Relaxed point defects in Mg2GaSbO6 (R3)

Each is one defect in a periodic cell, named by the atoms that it adds and removes. Nearby atoms may have rearranged, and its site needn't be the most stable one. Unless it was free, the lattice is the bulk crystal's, which may come from another functional.

Mg in place of one O atom (Ga8Mg17O47Sb8, charge -2), loosely relaxed in r2SCAN:
80
Lattice="-5.1128 -8.8557 0 -10.2257 0 0 -5.1128 -2.9519 -9.2989" pbc="T T T"
Mg -10.348 -3.029 -9.282
Mg -10.235 -8.834 -8.99
Mg -15.412 -8.719 -9.013
Mg -12.856 -4.491 -8.992
Mg -7.614 -4.416 -8.965
O -12.06 -8.909 -8.169
O -9.505 -4.599 -8.188
O -12.073 -2.787 -8.194
O -9.192 -10.325 -8.116
O -14.545 -7.161 -8.11
O -9.43 -7.22 -8.085
O -11.803 -5.966 -8.085
O -6.658 -5.958 -8.075
O -14.652 -4.535 -8.111
O -6.759 -2.814 -8.142
O -17.147 -8.928 -8.045
Ga -12.797 -7.392 -7.262
Ga -5.09 -2.915 -7.289
Ga -7.694 -7.358 -7.234
Ga -9.95 -2.678 -6.925
Sb -17.86 -10.352 -6.817
Sb -15.331 -5.876 -6.757
Sb -10.251 -5.829 -6.813
Sb -12.705 -10.3 -6.578
O -10.797 -10.519 -5.875
O -8.333 -8.742 -5.889
O -13.638 -8.445 -5.872
O -11.236 -7.261 -5.89
O -8.51 -6.053 -5.905
O -13.616 -5.921 -5.858
O -10.966 -4.301 -5.855
O -13.714 -2.935 -5.931
O -16.354 -7.26 -5.817
O -5.843 -4.328 -5.825
O -16.226 -10.447 -5.726
O -8.743 -3.089 -5.533
Mg -10.181 -8.788 -5.235
Mg -15.34 -8.797 -4.982
Mg -12.749 -4.384 -4.998
Mg -7.644 -4.514 -4.934
Mg -7.656 -7.382 -4.376
Mg -12.817 -7.342 -4.418
Mg -5.075 -2.963 -4.406
Mg -10.201 -3.018 -4.203
O -11.883 -9.051 -3.74
O -9.518 -7.383 -3.661
O -4.101 -1.378 -3.628
O -6.656 -8.868 -3.397
O -14.61 -7.465 -3.424
O -11.968 -5.762 -3.4
O -6.865 -5.765 -3.41
O -4.094 -4.477 -3.438
O -12.043 -3.074 -3.417
O -6.915 -3.113 -3.381
O -9.41 -1.303 -3.426
O -9.234 -4.566 -3.323
Ga -5.111 -5.893 -2.592
Ga -7.652 -1.507 -2.568
Sb -10.226 -8.905 -2.511
Ga -10.245 -5.982 -2.493
Ga -2.531 -1.455 -2.516
Sb -15.318 -8.85 -2.132
Sb -7.69 -4.458 -2.073
Sb -12.775 -4.42 -2.13
O -13.601 -9.006 -1.227
O -5.762 -7.269 -1.192
O -13.795 -5.797 -1.189
O -5.941 -4.627 -1.206
O -11.074 -4.513 -1.184
O -8.472 -2.898 -1.198
O -3.283 -2.858 -1.206
O -11.184 -1.432 -1.226
O -8.648 -5.895 -1.119
O -6.259 -1.56 -1.066
O -8.4 -9.036 -1.026
O -10.968 -7.117 -1.003
Mg -12.831 -7.34 -0.361
Mg -5.128 -3.018 -0.364
Mg -7.511 -7.409 -0.287
Mg -10.252 -2.929 -0.322

Mg in place of one O atom (Ga8Mg17O47Sb8, charge +3, atomic moments summing to 0.6 μB), loosely relaxed in r2SCAN:
80
Lattice="-5.1128 -8.8557 0 -10.2257 0 0 -5.1128 -2.9519 -9.2989" pbc="T T T"
Mg -7.691 -4.456 -9.053
Mg -15.33 -8.852 -9.001
Mg -10.208 -8.848 -9.017
Mg -12.745 -4.442 -9.029
O -9.194 -10.436 -8.18
O -12.052 -8.944 -8.152
O -14.574 -4.53 -8.165
O -6.936 -2.768 -8.237
O -14.328 -10.384 -8.135
O -17.184 -8.982 -8.117
O -14.478 -7.194 -8.138
O -6.639 -5.961 -8.143
O -11.928 -2.821 -8.122
O -9.415 -7.235 -8.017
O -11.746 -5.921 -8.015
O -9.457 -4.558 -8.02
Ga -5.225 -2.957 -7.606
Ga -12.757 -7.37 -7.258
Ga -7.642 -7.377 -7.256
Ga -10.196 -2.945 -7.257
Sb -12.789 -10.299 -6.857
Sb -17.853 -10.33 -6.808
Sb -15.31 -5.908 -6.848
Sb -10.195 -5.901 -6.665
O -10.966 -10.469 -6.053
O -5.776 -4.256 -6.016
O -16.104 -10.496 -5.889
O -13.461 -8.742 -5.888
O -8.362 -8.747 -5.859
O -16.316 -7.285 -5.891
O -13.622 -6.031 -5.867
O -8.596 -2.859 -5.873
O -11.237 -7.299 -5.808
O -8.455 -6.075 -5.82
O -10.912 -4.304 -5.806
Mg -15.311 -8.838 -5.06
Mg -10.204 -8.837 -5.072
Mg -7.635 -4.429 -5.062
Mg -12.666 -4.568 -4.939
Mg -5.205 -2.909 -4.755
Mg -12.761 -7.43 -4.366
Mg -7.633 -7.369 -4.376
Mg -10.194 -2.931 -4.381
O -11.733 -8.963 -3.466
O -6.622 -8.894 -3.494
O -14.579 -7.505 -3.483
O -9.485 -7.521 -3.481
O -6.801 -5.71 -3.461
O -9.171 -4.475 -3.479
O -4.133 -4.378 -3.486
O -12.073 -3.077 -3.473
O -6.808 -3.05 -3.456
O -4.311 -1.451 -3.499
O -9.397 -1.307 -3.483
O -11.959 -5.759 -3.438
Ga -5.072 -5.952 -2.656
Ga -2.495 -1.435 -2.675
Ga -10.191 -5.913 -2.627
Ga -7.702 -1.474 -2.645
Mg -5.078 -2.962 -2.378
Sb -15.315 -8.857 -2.171
Sb -10.219 -8.825 -2.161
Sb -7.675 -4.456 -2.154
Sb -12.723 -4.445 -2.123
O -8.488 -9.059 -1.301
O -13.791 -5.829 -1.262
O -5.892 -4.454 -1.252
O -8.341 -2.847 -1.269
O -5.979 -1.515 -1.254
O -11.23 -1.421 -1.255
O -13.576 -9.043 -1.248
O -10.938 -7.282 -1.233
O -5.804 -7.265 -1.247
O -8.661 -5.856 -1.245
O -11.018 -4.59 -1.227
O -3.393 -2.905 -1.24
Mg -12.771 -7.387 -0.39
Mg -7.671 -7.398 -0.433
Mg -10.185 -2.947 -0.412
Mg -5.106 -2.961 -0.004

Mg in place of one O atom (Ga8Mg17O47Sb8, charge -1, atomic moments summing to 0.8 μB), loosely relaxed in r2SCAN:
80
Lattice="-5.1128 -8.8557 0 -10.2257 0 0 -5.1128 -2.9519 -9.2989" pbc="T T T"
Mg -10.21 -8.83 -9.002
Mg -15.427 -8.675 -9.036
Mg -12.842 -4.487 -8.982
Mg -7.607 -4.431 -8.987
O -12.029 -8.916 -8.161
O -6.761 -2.826 -8.16
O -9.192 -10.343 -8.105
O -14.525 -7.181 -8.084
O -9.412 -7.195 -8.099
O -11.787 -5.958 -8.063
O -6.643 -5.965 -8.082
O -14.634 -4.54 -8.09
O -9.506 -4.536 -8.121
O -12.001 -2.796 -8.117
O -17.147 -8.934 -8.038
Ga -12.779 -7.398 -7.25
Ga -5.111 -2.925 -7.274
Ga -7.681 -7.355 -7.234
Ga -10.092 -2.847 -6.877
Sb -17.883 -10.33 -6.798
Sb -12.845 -10.347 -6.779
Sb -15.331 -5.884 -6.754
Sb -10.237 -5.867 -6.799
O -11.036 -10.532 -5.913
O -8.376 -8.731 -5.894
O -13.543 -8.601 -5.861
O -11.237 -7.277 -5.886
O -8.491 -6.032 -5.906
O -13.768 -2.907 -5.915
O -16.341 -7.288 -5.825
O -13.613 -5.991 -5.843
O -10.941 -4.321 -5.808
O -5.841 -4.336 -5.825
O -16.228 -10.458 -5.734
O -8.686 -2.967 -5.561
Mg -10.246 -8.854 -5.256
Mg -15.315 -8.817 -4.977
Mg -12.777 -4.392 -4.992
Mg -7.647 -4.479 -4.93
Mg -12.797 -7.362 -4.395
Mg -7.659 -7.375 -4.378
Mg -5.116 -2.962 -4.399
Mg -10.184 -2.987 -4.158
O -11.87 -9.035 -3.706
O -9.527 -7.358 -3.673
O -4.125 -1.361 -3.673
O -6.655 -8.868 -3.398
O -14.601 -7.475 -3.437
O -11.966 -5.756 -3.393
O -6.857 -5.758 -3.413
O -4.093 -4.471 -3.444
O -12.05 -3.063 -3.425
O -6.912 -3.099 -3.373
O -9.392 -1.296 -3.41
O -9.216 -4.542 -3.347
Ga -5.102 -5.894 -2.604
Sb -10.211 -8.878 -2.531
Ga -10.237 -5.96 -2.506
Ga -7.633 -1.493 -2.542
Ga -2.54 -1.448 -2.535
Sb -15.31 -8.851 -2.128
Sb -12.776 -4.408 -2.131
Sb -7.677 -4.448 -2.077
O -13.594 -8.998 -1.203
O -5.738 -7.261 -1.201
O -13.784 -5.789 -1.187
O -5.937 -4.628 -1.2
O -11.065 -4.496 -1.195
O -8.456 -2.893 -1.189
O -3.291 -2.839 -1.211
O -11.18 -1.428 -1.226
O -8.648 -5.881 -1.131
O -8.394 -9.027 -1.01
O -10.948 -7.117 -0.976
O -6.247 -1.541 -1.045
Mg -7.495 -7.39 -0.363
Mg -12.817 -7.328 -0.359
Mg -5.135 -3.014 -0.37
Mg -10.236 -2.913 -0.325
Mg -5.208 -0.066 -0.021

Mg in place of one Sb atom (Ga8Mg17O48Sb7, charge -3), loosely relaxed in r2SCAN:
80
Lattice="-5.1128 -8.8557 0 -10.2257 0 0 -5.1128 -2.9519 -9.2989" pbc="T T T"
Mg -10.22 -8.838 -8.966
Mg -12.77 -4.448 -8.966
Mg -7.695 -4.435 -8.966
Mg -15.341 -8.858 -8.939
O -9.412 -7.275 -8.159
O -11.821 -5.929 -8.158
O -9.451 -4.518 -8.157
O -14.345 -10.416 -8.076
O -9.212 -10.397 -8.089
O -12.079 -8.994 -8.103
O -17.188 -8.943 -8.077
O -14.489 -7.218 -8.076
O -6.629 -5.966 -8.102
O -14.625 -4.541 -8.089
O -11.974 -2.761 -8.103
O -6.846 -2.782 -8.089
Ga -12.638 -7.299 -7.234
Ga -7.817 -7.298 -7.234
Ga -10.227 -3.122 -7.234
Ga -5.115 -2.955 -7.235
Sb -17.872 -10.318 -6.773
Sb -12.811 -10.321 -6.774
Sb -15.337 -5.938 -6.773
Mg -10.228 -5.906 -6.71
O -11.065 -10.496 -5.854
O -5.833 -4.336 -5.854
O -13.783 -2.887 -5.854
O -16.176 -10.444 -5.835
O -13.548 -8.789 -5.835
O -8.397 -8.802 -5.816
O -11.323 -7.355 -5.822
O -16.294 -7.341 -5.833
O -8.425 -6.131 -5.822
O -13.65 -6.043 -5.814
O -10.932 -4.232 -5.822
O -8.632 -2.873 -5.814
Mg -10.259 -8.788 -5.067
Mg -7.715 -4.494 -5.067
Mg -12.706 -4.438 -5.067
Mg -15.34 -8.859 -4.997
Mg -12.76 -7.384 -4.409
Mg -7.681 -7.361 -4.41
Mg -10.24 -2.974 -4.409
Mg -5.114 -2.954 -4.366
O -11.788 -8.917 -3.416
O -6.659 -8.899 -3.425
O -14.605 -7.501 -3.426
O -9.511 -7.503 -3.423
O -6.839 -5.752 -3.417
O -11.968 -5.729 -3.424
O -9.203 -4.487 -3.423
O -4.102 -4.476 -3.438
O -6.939 -3.071 -3.438
O -12.055 -3.05 -3.417
O -9.419 -1.319 -3.426
O -4.303 -1.316 -3.438
Ga -10.228 -5.906 -2.599
Ga -5.105 -5.901 -2.584
Ga -7.671 -1.489 -2.583
Ga -2.566 -1.472 -2.583
Sb -15.34 -8.859 -2.123
Sb -10.232 -8.87 -2.126
Sb -12.791 -4.42 -2.128
Sb -7.658 -4.428 -2.127
O -13.623 -9.019 -1.189
O -8.485 -8.999 -1.234
O -10.943 -7.284 -1.194
O -5.832 -7.289 -1.189
O -13.777 -5.87 -1.235
O -8.674 -5.838 -1.194
O -11.063 -4.596 -1.193
O -5.94 -4.593 -1.206
O -8.42 -2.85 -1.234
O -3.28 -2.849 -1.206
O -11.225 -1.408 -1.189
O -6.121 -1.419 -1.206
Mg -12.778 -7.379 -0.33
Mg -7.676 -7.38 -0.331
Mg -10.226 -2.961 -0.33
Mg -5.115 -2.956 -0.131

Mg in place of one Sb atom (Ga8Mg17O48Sb7, charge -2, atomic moments summing to 0.8 μB), loosely relaxed in r2SCAN:
80
Lattice="-5.1128 -8.8557 0 -10.2257 0 0 -5.1128 -2.9519 -9.2989" pbc="T T T"
Mg -10.221 -8.852 -8.977
Mg -12.792 -4.415 -8.985
Mg -7.679 -4.432 -8.983
Mg -15.34 -8.857 -8.95
O -11.834 -5.926 -8.166
O -14.345 -10.417 -8.077
O -9.21 -10.397 -8.088
O -12.077 -8.988 -8.101
O -17.187 -8.943 -8.076
O -9.411 -7.271 -8.141
O -14.486 -7.215 -8.077
O -6.636 -5.966 -8.101
O -14.629 -4.541 -8.089
O -9.46 -4.522 -8.148
O -11.967 -2.762 -8.1
O -6.85 -2.782 -8.088
Ga -12.671 -7.327 -7.216
Ga -7.781 -7.314 -7.23
Ga -10.229 -3.082 -7.224
Ga -5.116 -2.954 -7.231
Sb -17.877 -10.317 -6.773
Sb -12.809 -10.326 -6.774
Sb -15.338 -5.932 -6.774
Mg -10.209 -5.922 -6.696
O -11.068 -10.5 -5.852
O -10.948 -4.258 -5.85
O -5.827 -4.337 -5.851
O -13.783 -2.883 -5.853
O -16.177 -10.455 -5.836
O -13.542 -8.788 -5.834
O -8.397 -8.784 -5.825
O -11.309 -7.361 -5.843
O -16.301 -7.338 -5.837
O -13.638 -6.051 -5.825
O -8.419 -6.113 -5.837
O -8.647 -2.886 -5.824
Mg -10.255 -8.804 -5.055
Mg -15.34 -8.86 -4.995
Mg -7.698 -4.48 -5.048
Mg -12.728 -4.436 -5.049
Mg -12.762 -7.386 -4.394
Mg -7.674 -7.361 -4.393
Mg -10.245 -2.969 -4.395
Mg -5.113 -2.954 -4.358
O -11.781 -8.918 -3.419
O -6.659 -8.9 -3.427
O -14.606 -7.5 -3.427
O -9.51 -7.5 -3.432
O -11.967 -5.731 -3.428
O -6.84 -5.747 -3.417
O -9.207 -4.486 -3.43
O -4.102 -4.478 -3.434
O -12.06 -3.055 -3.419
O -6.94 -3.071 -3.434
O -9.418 -1.32 -3.425
O -4.301 -1.314 -3.437
Ga -10.227 -5.906 -2.598
Ga -5.106 -5.903 -2.585
Ga -7.671 -1.486 -2.587
Ga -2.565 -1.472 -2.589
Sb -15.341 -8.857 -2.126
Sb -10.228 -8.865 -2.128
Sb -12.79 -4.423 -2.125
Sb -7.662 -4.429 -2.126
O -13.621 -9.017 -1.192
O -8.488 -9.006 -1.226
O -10.942 -7.283 -1.196
O -5.831 -7.287 -1.188
O -13.782 -5.861 -1.224
O -8.676 -5.837 -1.195
O -11.062 -4.597 -1.194
O -5.946 -4.588 -1.191
O -3.282 -2.857 -1.194
O -8.408 -2.849 -1.221
O -11.228 -1.41 -1.191
O -6.111 -1.417 -1.192
Mg -12.777 -7.374 -0.338
Mg -7.677 -7.38 -0.338
Mg -10.226 -2.961 -0.338
Mg -5.111 -2.96 -0.169

Ga in place of one O atom (Ga9Mg16O47Sb8, charge +1), loosely relaxed in r2SCAN:
80
Lattice="-5.1128 -8.8557 0 -10.2257 0 0 -5.1128 -2.9519 -9.2989" pbc="T T T"
Ga -15.188 -11.273 -8.981
Mg -10.201 -8.8 -8.982
Mg -15.384 -8.591 -9.021
Mg -12.808 -4.456 -8.961
Mg -7.606 -4.458 -8.969
O -6.782 -2.817 -8.26
O -12.017 -8.876 -8.153
O -9.188 -10.354 -8.108
O -17.124 -8.986 -8.102
O -9.352 -7.186 -8.101
O -14.484 -7.147 -8.084
O -6.621 -5.979 -8.093
O -11.724 -5.938 -8.091
O -14.627 -4.516 -8.095
O -11.986 -2.842 -8.08
O -9.463 -4.508 -8.021
Ga -5.163 -2.914 -7.303
Ga -12.757 -7.375 -7.23
Ga -7.629 -7.374 -7.227
Sb -17.887 -10.342 -6.801
Sb -15.311 -5.868 -6.757
Sb -10.203 -5.934 -6.778
Sb -12.857 -10.302 -6.728
Ga -10.151 -3.049 -6.748
O -11.044 -10.521 -5.894
O -8.351 -8.753 -5.881
O -11.201 -7.311 -5.854
O -13.593 -5.98 -5.852
O -13.774 -2.87 -5.864
O -16.183 -10.49 -5.802
O -13.485 -8.562 -5.782
O -16.323 -7.296 -5.847
O -8.489 -6.089 -5.836
O -10.972 -4.427 -5.756
O -5.847 -4.322 -5.843
O -8.744 -3.026 -5.54
Mg -10.218 -8.879 -5.178
Mg -15.295 -8.817 -5
Mg -12.806 -4.393 -4.985
Mg -7.64 -4.493 -4.938
Mg -7.652 -7.383 -4.361
Mg -12.785 -7.333 -4.364
Mg -5.13 -2.966 -4.399
Mg -10.173 -2.989 -4.117
O -11.796 -8.969 -3.527
O -9.515 -7.477 -3.494
O -4.222 -1.335 -3.515
O -6.671 -8.882 -3.406
O -14.603 -7.471 -3.423
O -11.957 -5.752 -3.378
O -6.855 -5.749 -3.397
O -4.086 -4.463 -3.432
O -12.041 -3.085 -3.434
O -6.915 -3.072 -3.366
O -9.417 -1.286 -3.412
O -9.188 -4.522 -3.336
Ga -10.217 -5.91 -2.587
Ga -5.096 -5.884 -2.599
Ga -7.693 -1.495 -2.584
Ga -2.504 -1.501 -2.618
Sb -10.238 -8.907 -2.362
Sb -15.327 -8.827 -2.126
Sb -12.785 -4.411 -2.114
Sb -7.648 -4.443 -2.063
O -13.604 -9.036 -1.202
O -10.993 -7.387 -1.23
O -5.752 -7.237 -1.206
O -13.776 -5.792 -1.177
O -5.912 -4.577 -1.191
O -11.05 -4.546 -1.198
O -8.368 -2.84 -1.173
O -3.263 -2.799 -1.212
O -11.248 -1.398 -1.242
O -6.034 -1.322 -1.164
O -8.661 -8.915 -1.128
O -8.694 -5.868 -1.132
Mg -12.878 -7.364 -0.372
Mg -7.479 -7.316 -0.319
Mg -10.214 -2.873 -0.336
Mg -5.099 -2.944 -0.349

Ga in place of one O atom (Ga9Mg16O47Sb8, charge +3), loosely relaxed in r2SCAN:
80
Lattice="-5.1128 -8.8557 0 -10.2257 0 0 -5.1128 -2.9519 -9.2989" pbc="T T T"
Mg -15.353 -8.858 -8.964
Mg -10.211 -8.835 -9.019
Mg -12.747 -4.456 -9.03
Mg -7.707 -4.465 -9.048
O -9.207 -10.416 -8.182
O -14.58 -4.544 -8.174
O -6.951 -2.782 -8.221
O -14.329 -10.384 -8.114
O -17.198 -9.014 -8.079
O -12.037 -8.963 -8.117
O -14.48 -7.204 -8.117
O -6.638 -5.945 -8.107
O -9.475 -4.542 -8.058
O -11.976 -2.831 -8.086
O -9.392 -7.219 -8.042
O -11.732 -5.935 -8.037
Ga -5.219 -2.961 -7.695
Ga -12.743 -7.369 -7.253
Ga -10.224 -2.939 -7.256
Ga -7.632 -7.406 -7.235
Sb -12.786 -10.316 -6.826
Sb -15.295 -5.91 -6.832
Sb -17.916 -10.376 -6.743
Sb -10.164 -5.893 -6.693
O -10.941 -10.483 -6.007
O -5.681 -4.2 -5.958
O -16.143 -10.512 -5.871
O -13.458 -8.751 -5.868
O -16.309 -7.274 -5.869
O -13.603 -6.039 -5.867
O -8.603 -2.868 -5.864
O -8.378 -8.738 -5.848
O -11.228 -7.274 -5.813
O -8.429 -6.039 -5.827
O -10.886 -4.307 -5.823
Mg -15.333 -8.853 -5.059
Mg -10.227 -8.806 -5.054
Ga -4.548 -2.82 -5.078
Mg -12.6 -4.604 -4.957
Mg -7.55 -4.368 -5.026
Mg -12.782 -7.431 -4.358
Mg -7.652 -7.355 -4.371
Mg -10.184 -2.941 -4.383
O -4.293 -1.479 -3.574
O -11.743 -8.957 -3.462
O -6.642 -8.892 -3.481
O -14.6 -7.498 -3.477
O -9.506 -7.525 -3.463
O -6.826 -5.711 -3.453
O -9.217 -4.49 -3.451
O -4.119 -4.367 -3.548
O -12.053 -3.088 -3.464
O -9.424 -1.299 -3.48
O -11.972 -5.771 -3.427
O -6.923 -3.062 -3.442
Ga -5.106 -5.949 -2.653
Ga -2.496 -1.449 -2.663
Ga -10.213 -5.91 -2.601
Ga -7.729 -1.479 -2.647
Mg -5.166 -2.97 -2.529
Sb -15.332 -8.852 -2.165
Sb -10.251 -8.815 -2.142
Sb -12.733 -4.442 -2.129
Sb -7.711 -4.445 -2.143
O -8.512 -9.068 -1.313
O -13.816 -5.819 -1.279
O -5.897 -4.456 -1.286
O -3.422 -2.889 -1.3
O -5.995 -1.528 -1.293
O -13.59 -9.034 -1.245
O -10.957 -7.283 -1.206
O -5.825 -7.268 -1.232
O -8.679 -5.857 -1.224
O -11.053 -4.595 -1.193
O -8.371 -2.845 -1.233
O -11.246 -1.416 -1.236
Mg -7.693 -7.398 -0.416
Mg -10.202 -2.955 -0.396
Mg -12.789 -7.377 -0.35
Mg -5.106 -2.961 -0.069

Ga in place of one O atom (Ga9Mg16O47Sb8, charge +5), loosely relaxed in r2SCAN:
80
Lattice="-5.1128 -8.8557 0 -10.2257 0 0 -5.1128 -2.9519 -9.2989" pbc="T T T"
Mg -15.439 -8.616 -9.139
Ga -10.364 -3.128 -9.144
Mg -10.214 -8.852 -8.984
Mg -12.882 -4.512 -8.975
Mg -7.592 -4.426 -8.959
O -9.152 -10.406 -8.1
O -17.116 -9.012 -8.098
O -12.202 -9.006 -8.128
O -14.523 -7.177 -8.121
O -9.377 -7.165 -8.126
O -6.64 -5.966 -8.105
O -11.717 -5.936 -8.102
O -14.649 -4.533 -8.109
O -6.922 -2.709 -8.053
O -9.479 -4.326 -7.965
O -11.797 -2.902 -7.946
Ga -7.63 -7.362 -7.253
Ga -12.824 -7.349 -7.275
Ga -5.052 -2.97 -7.241
Sb -17.883 -10.287 -6.762
Sb -10.235 -5.996 -6.763
Sb -15.345 -5.892 -6.773
Sb -12.6 -10.288 -6.649
Ga -10.294 -3.107 -6.614
O -13.553 -8.787 -5.907
O -8.339 -8.701 -5.882
O -11.268 -7.398 -5.909
O -16.337 -7.298 -5.852
O -13.606 -6.083 -5.874
O -8.499 -6.037 -5.888
O -5.808 -4.285 -5.866
O -13.714 -2.889 -5.883
O -16.177 -10.474 -5.763
O -10.908 -10.481 -5.825
O -8.624 -2.781 -5.793
O -10.925 -4.52 -5.636
Mg -10.141 -8.811 -5.12
Mg -15.335 -8.803 -4.963
Mg -12.828 -4.457 -4.973
Mg -7.623 -4.433 -4.993
Mg -12.795 -7.358 -4.353
Mg -7.606 -7.334 -4.364
Mg -5.072 -2.949 -4.324
Mg -10.215 -2.888 -4.017
O -11.774 -8.927 -3.496
O -9.509 -7.379 -3.518
O -9.133 -4.407 -3.47
O -4.181 -1.245 -3.482
O -6.677 -8.861 -3.363
O -14.601 -7.477 -3.429
O -11.968 -5.789 -3.354
O -6.841 -5.706 -3.431
O -4.088 -4.47 -3.433
O -12.065 -3.092 -3.448
O -6.885 -3.009 -3.386
O -9.401 -1.246 -3.413
Ga -10.186 -5.754 -2.716
Ga -5.105 -5.891 -2.613
Ga -7.691 -1.462 -2.591
Ga -2.471 -1.516 -2.624
Sb -10.195 -8.784 -2.368
Sb -15.306 -8.816 -2.102
Sb -12.803 -4.408 -2.117
Sb -7.64 -4.402 -2.119
O -11.038 -4.526 -1.273
O -13.561 -9.034 -1.184
O -5.74 -7.252 -1.165
O -13.803 -5.763 -1.161
O -8.736 -5.828 -1.241
O -5.971 -4.649 -1.164
O -8.368 -2.821 -1.205
O -3.26 -2.772 -1.217
O -5.955 -1.35 -1.153
O -11.261 -1.345 -1.19
O -10.921 -7.494 -0.96
O -8.732 -8.853 -0.941
Mg -7.541 -7.28 -0.477
Mg -12.882 -7.314 -0.405
Mg -5.083 -3.084 -0.429
Mg -10.234 -2.884 -0.363

Ga in place of one O atom (Ga9Mg16O47Sb8, charge -1), loosely relaxed in r2SCAN:
80
Lattice="-5.1128 -8.8557 0 -10.2257 0 0 -5.1128 -2.9519 -9.2989" pbc="T T T"
Ga -15.493 -11.038 -9.129
Mg -15.542 -8.442 -9.099
Mg -12.77 -4.501 -9.057
Mg -7.62 -4.429 -9.056
Mg -10.258 -8.814 -8.975
O -12.056 -8.918 -8.155
O -12.069 -2.771 -8.212
O -6.765 -2.829 -8.225
O -9.221 -10.319 -8.089
O -14.506 -7.156 -8.076
O -9.394 -7.227 -8.073
O -11.761 -5.984 -8.076
O -6.637 -5.951 -8.075
O -9.461 -4.587 -8.058
O -14.592 -4.519 -8.094
O -17.168 -8.912 -8.01
Ga -5.138 -2.918 -7.286
Ga -12.777 -7.405 -7.219
Ga -7.666 -7.34 -7.177
Ga -10.051 -3.033 -6.948
Sb -17.894 -10.32 -6.792
Sb -15.313 -5.864 -6.761
Sb -10.231 -5.934 -6.776
Sb -12.829 -10.33 -6.737
O -16.155 -10.512 -5.881
O -11.033 -10.509 -5.867
O -13.599 -5.991 -5.853
O -10.996 -4.374 -5.855
O -13.777 -2.885 -5.9
O -8.377 -8.776 -5.81
O -13.48 -8.575 -5.791
O -16.326 -7.274 -5.833
O -11.2 -7.319 -5.823
O -8.51 -6.113 -5.824
O -5.838 -4.321 -5.841
O -8.736 -3.095 -5.61
Mg -10.234 -8.873 -4.989
Mg -15.299 -8.832 -5.037
Mg -12.799 -4.4 -5.001
Mg -7.64 -4.53 -4.939
Mg -5.141 -2.97 -4.378
Mg -12.747 -7.377 -4.334
Mg -7.684 -7.425 -4.312
Mg -10.175 -3.025 -4.198
O -11.742 -8.986 -3.468
O -6.559 -8.913 -3.526
O -6.973 -3.178 -3.454
O -12.067 -3.057 -3.498
O -4.234 -1.372 -3.483
O -9.352 -1.312 -3.482
O -14.559 -7.46 -3.429
O -9.521 -7.539 -3.428
O -6.867 -5.807 -3.396
O -11.973 -5.714 -3.428
O -9.235 -4.606 -3.369
O -4.105 -4.461 -3.45
Ga -10.262 -6.008 -2.561
Ga -5.104 -5.89 -2.597
Ga -7.633 -1.551 -2.631
Ga -2.454 -1.459 -2.637
Sb -15.275 -8.859 -2.181
Sb -10.165 -9.045 -2.113
Sb -7.704 -4.489 -2.083
Sb -12.779 -4.384 -2.141
O -8.202 -9.057 -1.315
O -11.058 -4.328 -1.253
O -6.196 -1.73 -1.293
O -11.117 -1.44 -1.297
O -13.58 -9.043 -1.226
O -5.715 -7.284 -1.216
O -13.838 -5.728 -1.188
O -5.971 -4.645 -1.196
O -8.446 -2.909 -1.213
O -3.283 -2.829 -1.211
O -8.71 -5.899 -1.116
O -11.232 -6.825 -1.047
Mg -7.492 -7.405 -0.383
Mg -13.016 -7.319 -0.397
Mg -5.101 -3.042 -0.346
Mg -10.196 -2.821 -0.324

Ga in place of one O atom (Ga9Mg16O47Sb8, charge -3), loosely relaxed in r2SCAN:
80
Lattice="-5.1128 -8.8557 0 -10.2257 0 0 -5.1128 -2.9519 -9.2989" pbc="T T T"
Mg -15.494 -8.523 -9.229
Mg -10.224 -8.846 -8.996
Mg -12.753 -4.456 -9.009
Mg -7.602 -4.44 -9.035
Ga -14.94 -10.853 -8.748
O -12.002 -8.904 -8.16
O -12.18 -2.753 -8.169
O -6.759 -2.845 -8.17
O -9.252 -10.303 -8.054
O -17.146 -8.933 -8.051
O -14.526 -7.161 -8.106
O -11.766 -6.017 -8.051
O -6.635 -5.959 -8.064
O -9.371 -4.834 -8.059
O -14.596 -4.52 -8.077
O -9.38 -7.359 -8.034
Ga -12.804 -7.451 -7.249
Ga -7.64 -7.384 -7.188
Ga -5.124 -2.9 -7.245
Ga -10.073 -3.224 -6.909
Sb -17.877 -10.348 -6.787
Sb -10.213 -6.058 -6.767
Sb -15.314 -5.875 -6.765
Sb -12.869 -10.375 -6.748
O -13.606 -6.001 -5.855
O -16.209 -10.515 -5.763
O -11.07 -10.512 -5.826
O -8.36 -8.798 -5.797
O -13.515 -8.589 -5.8
O -11.211 -7.385 -5.79
O -16.316 -7.295 -5.836
O -8.489 -6.153 -5.803
O -10.973 -4.481 -5.822
O -5.836 -4.34 -5.824
O -13.811 -2.876 -5.848
O -8.7 -3.069 -5.562
Mg -15.32 -8.847 -5.014
Mg -12.808 -4.394 -5.007
Mg -10.219 -8.902 -4.882
Mg -7.635 -4.532 -4.945
Mg -12.762 -7.371 -4.336
Mg -7.675 -7.416 -4.314
Mg -5.119 -2.919 -4.341
Mg -10.198 -2.948 -4.205
O -6.582 -8.885 -3.475
O -11.992 -5.631 -3.539
O -12.089 -3.012 -3.476
O -9.348 -1.273 -3.46
O -11.76 -8.917 -3.42
O -9.488 -7.499 -3.443
O -14.577 -7.446 -3.429
O -6.844 -5.761 -3.429
O -9.23 -4.527 -3.418
O -4.114 -4.44 -3.444
O -6.944 -3.108 -3.447
O -4.292 -1.303 -3.383
Ga -10.256 -5.947 -2.681
Ga -5.096 -5.868 -2.595
Ga -7.611 -1.481 -2.591
Ga -2.537 -1.419 -2.596
Sb -15.29 -8.84 -2.151
Sb -12.768 -4.386 -2.149
Sb -7.678 -4.411 -2.119
Sb -10.227 -8.849 -1.927
O -11.282 -6.816 -1.353
O -11.056 -4.299 -1.259
O -11.106 -1.437 -1.273
O -13.599 -9.001 -1.205
O -8.156 -9.019 -1.215
O -5.729 -7.247 -1.218
O -8.654 -5.805 -1.209
O -13.819 -5.746 -1.197
O -5.942 -4.6 -1.214
O -8.444 -2.859 -1.217
O -3.275 -2.842 -1.202
O -6.226 -1.657 -1.213
Mg -12.871 -7.328 -0.356
Mg -7.497 -7.281 -0.389
Mg -5.088 -3.002 -0.331
Mg -10.182 -2.828 -0.313
